Relaxed surfaces of AgAu9Cu12Pd2 (P4mm)

Miller indices refer to the conventional cell with roughly a = 5.7 Å, c = 10.6 Å. A slab's termination, or an adsorbate's site, needn't be the most stable one. Unless it was free, the lattice is the bulk crystal's, which may come from another functional.

A (001) slab (AgAu9Cu12Pd2), relaxed in r2SCAN with the first 8 atoms held:
24
Lattice="5.6714 0 0 0 5.6714 0 0 0 22.8974" pbc="T T F"
Au 0 0 10.688
Pd 2.836 0 10.749
Pd 0 2.836 10.749
Au 2.836 2.836 10.799
Cu 1.394 1.394 12.467
Cu 4.278 1.394 12.467
Cu 1.394 4.278 12.467
Cu 4.278 4.278 12.467
Ag 0 0 7.18
Au 2.836 2.836 7.215
Au 2.836 0 7.294
Au 0 2.836 7.294
Cu 1.435 1.435 8.997
Cu 4.237 1.435 8.997
Cu 1.435 4.237 8.997
Cu 4.237 4.237 8.997
Cu 2.836 0 13.94
Cu 0 2.836 13.94
Cu 2.836 2.836 13.912
Cu 0 0 13.972
Au 1.423 1.423 15.688
Au 4.248 1.423 15.688
Au 1.423 4.248 15.688
Au 4.248 4.248 15.688
